Relaxed structures: Fm-3m RbCl(100) on Fm-3m LuN(100)

1 cell of RbCl(100) on 2 of LuN(100), with [01-1] along [001]; the film is strained by +1.8% and +1.8% in the plane and −0.2% along its normal. The learned potential PET-MAD placed the film on the substrate, for up to three pairs of terminations. DFT then relaxed up to 6 Å on each side of the interface, with the rest of the substrate held and the rest of the film rigid, and the same atoms of each slab alone.

The interface (6 Cl, 20 Lu, 20 N and 6 Rb atoms), relaxed in r2SCAN+rVV10:
52
Lattice="3.3346 3.3346 0 -3.3346 3.3346 0 0 0 53.76" pbc="T T F"
N 0.001 0.001 6.592
Lu -1.666 1.668 6.591
N 0.001 3.335 6.592
Lu -1.666 5.002 6.591
N -1.667 1.67 8.873
N 1.667 1.67 8.873
Lu -3.333 3.334 8.892
Lu 0.001 3.334 8.892
N 0 0 11.233
Lu -1.667 1.667 11.233
Lu 1.667 1.667 11.233
N 0 3.335 11.233
Lu 0 0 13.591
N -1.667 1.667 13.591
N 1.667 1.667 13.591
Lu 0 3.335 13.591
N 0 0 15.948
Lu -1.667 1.667 15.948
Lu 1.667 1.667 15.948
N 0 3.335 15.948
Lu 0 0 18.306
N -1.667 1.667 18.306
N 1.667 1.667 18.306
Lu 0 3.335 18.306
N 0 0 20.664
Lu -1.667 1.667 20.664
Lu 1.667 1.667 20.664
N 0 3.335 20.664
Lu 0 0 23.022
N -1.667 1.667 23.022
N 1.667 1.667 23.022
Lu 0 3.335 23.022
N 0 0 25.381
Lu -1.667 1.667 25.378
Lu 1.667 1.667 25.378
N 0 3.335 25.384
Lu 0 3.334 27.593
N -1.668 1.668 27.663
N 1.666 1.667 27.663
Lu 3.334 3.334 27.777
Cl 3.319 3.333 30.791
Rb -0.021 3.333 30.883
Cl -0.022 3.322 34.094
Rb 3.313 3.322 34.077
Rb -0.022 3.317 37.359
Cl 3.313 3.317 37.359
Cl -0.022 3.317 40.63
Rb 3.313 3.317 40.63
Rb -0.01 3.326 43.906
Cl 3.308 3.317 43.911
Cl -0.022 3.316 47.162
Rb 3.314 3.318 47.159

The strained slab of Fm-3m RbCl(100) alone (6 Cl and 6 Rb atoms), relaxed in r2SCAN+rVV10:
12
Lattice="3.3346 3.3346 0 -3.3346 3.3346 0 0 0 30.24" pbc="T T F"
Rb -0.067 3.337 6.964
Cl 3.268 3.338 6.955
Cl -0.055 3.321 10.198
Rb 3.281 3.319 10.202
Rb -0.035 3.321 13.482
Cl 3.3 3.321 13.482
Cl -0.035 3.321 16.753
Rb 3.3 3.321 16.753
Rb -0.023 3.33 20.029
Cl 3.295 3.321 20.034
Cl -0.035 3.32 23.285
Rb 3.301 3.322 23.282
